Relaxed surfaces of Ni2Se (P4/nmm)

Miller indices refer to the conventional cell with roughly a = 3.6 Å, c = 5.8 Å. A slab's termination, or an adsorbate's site, needn't be the most stable one. Unless it was free, the lattice is the bulk crystal's, which may come from another functional.

A (110) slab (20 Ni and 10 Se atoms), relaxed in r2SCAN with the first 12 atoms held:
30
Lattice="5.1797 0 0 0 5.7859 0 0 0 25.6344" pbc="T T F"
Ni 1.295 0 10.875
Ni 3.885 0 10.875
Se 2.59 1.613 12.17
Ni 0 1.794 12.17
Ni 2.59 3.992 12.17
Se 0 4.173 12.17
Ni 1.295 0 13.465
Ni 3.885 0 13.465
Se 0 1.613 14.76
Ni 2.59 1.794 14.76
Ni 0 3.992 14.76
Se 2.59 4.173 14.76
Se 2.59 1.432 6.822
Se 0 4.354 6.822
Ni 0 2.189 7.45
Ni 2.59 3.597 7.45
Ni 1.295 0 8.121
Ni 3.885 0 8.121
Ni 2.59 1.765 9.353
Ni 0 4.021 9.353
Se 0 1.619 9.676
Se 2.59 4.167 9.676
Ni 1.295 0 15.907
Ni 3.885 0 15.907
Ni 0 2.052 17.119
Ni 2.59 3.734 17.119
Ni 1.295 0 18.141
Ni 3.885 0 18.141
Se 2.59 1.809 18.436
Se 0 3.977 18.436

A (101) slab (20 Ni and 10 Se atoms), relaxed in r2SCAN with the first 12 atoms held:
30
Lattice="3.6626 0 0 0 6.8477 0 0 0 28.8655" pbc="T T F"
Se 0.916 5.965 11.729
Se 2.747 2.824 11.907
Ni 2.747 0.481 12.591
Ni 2.747 4.833 13.179
Ni 0.916 1.997 13.551
Ni 0.916 6.349 14.139
Se 0.916 4.006 14.823
Se 2.747 0.865 15.002
Ni 2.747 5.37 15.686
Ni 2.747 2.874 16.274
Ni 0.916 0.038 16.646
Ni 0.916 4.39 17.234
Se 0.916 6.399 7.179
Se 2.747 3.013 7.718
Ni 2.747 0.66 7.977
Ni 0.916 4.339 8.18
Ni 0.916 2.079 8.985
Ni 2.747 4.962 9.524
Ni 0.916 6.554 9.51
Ni 2.747 1.178 10.303
Ni 0.916 3.846 10.737
Se 0.916 2.113 17.744
Se 2.747 5.639 18.066
Ni 2.747 0.983 18.685
Ni 2.747 3.529 19.013
Ni 0.916 1.997 20.097
Ni 0.916 4.406 20.575
Ni 2.747 0.858 21.106
Se 2.747 3.203 21.359
Se 0.916 6.494 21.538

A (203) slab (32 Ni and 16 Se atoms), relaxed in r2SCAN with the first 18 atoms held:
48
Lattice="3.6626 0 0 0 15.9574 0 0 0 24.4797" pbc="T T F"
Se 2.747 12.714 10.85
Ni 0.916 4.866 10.974
Ni 0.916 2.304 11.067
Ni 2.747 10.283 11.067
Ni 2.747 7.721 11.16
Se 0.916 15.831 11.284
Se 2.747 3.474 12.178
Ni 0.916 11.584 12.302
Ni 2.747 1.043 12.395
Ni 0.916 9.022 12.395
Ni 2.747 14.439 12.488
Se 0.916 6.591 12.612
Se 2.747 10.192 13.506
Ni 0.916 2.344 13.63
Ni 2.747 7.761 13.723
Ni 0.916 15.74 13.723
Ni 2.747 5.199 13.816
Se 0.916 13.309 13.94
Se 0.916 2.973 6.456
Se 2.747 15.323 7.085
Se 0.916 11.733 7.326
Ni 2.747 1.624 7.383
Ni 2.747 3.987 7.524
Ni 0.916 14.029 7.531
Ni 2.747 10.276 8.351
Ni 2.747 12.796 8.504
Ni 0.916 0.212 8.563
Ni 0.916 2.634 8.723
Se 0.916 9.021 8.897
Se 2.747 5.801 9.013
Ni 0.916 11.3 9.694
Ni 2.747 1.247 9.801
Ni 0.916 6.959 9.78
Ni 2.747 3.676 9.868
Ni 0.916 13.928 9.951
Se 2.747 0.836 15.003
Ni 0.916 6.49 15.045
Ni 2.747 14.146 14.985
Ni 2.747 3.135 15.191
Ni 0.916 9.118 15.337
Ni 2.747 11.113 15.733
Ni 2.747 5.323 16.135
Se 2.747 7.647 16.116
Ni 0.916 15.423 16.171
Ni 0.916 12.899 16.34
Se 0.916 3.939 16.455
Se 0.916 10.703 17.026
Se 2.747 14.24 17.312

A (112) slab (24 Ni and 12 Se atoms), relaxed in r2SCAN with the first 16 atoms held:
36
Lattice="5.1797 0 0 0 7.7657 0 0 0 25.5576" pbc="T T F"
Se 2.59 0.518 10.738
Ni 1.295 2.583 10.849
Ni 3.885 2.583 10.849
Se 2.59 4.649 10.96
Ni 0 4.784 11.081
Ni 2.59 6.421 12.547
Se 0 6.556 12.668
Ni 1.295 0.856 12.779
Ni 3.885 0.856 12.779
Se 0 2.922 12.89
Ni 2.59 3.056 13.01
Ni 0 4.694 14.477
Se 2.59 4.828 14.597
Ni 1.295 6.894 14.708
Ni 3.885 6.894 14.708
Se 2.59 1.194 14.82
Se 3.308 0.709 7.306
Se 0.592 3.414 7.296
Ni 3.176 6.357 8.178
Ni 2.35 2.431 8.496
Ni 1.462 0.191 8.683
Ni 4.9 1.848 8.675
Ni 4.082 4.16 8.827
Ni 1.57 4.635 8.936
Se 5.174 6.301 9.138
Ni 5.062 0.373 10.606
Ni 0.118 1.339 14.951
Se 0.005 3.176 16.42
Ni 3.61 4.842 16.621
Ni 1.098 5.317 16.731
Ni 3.718 1.521 16.875
Ni 0.28 7.63 16.883
Ni 2.829 7.046 17.062
Ni 2.004 3.121 17.38
Se 1.872 1.003 18.252
Se 4.588 6.063 18.261
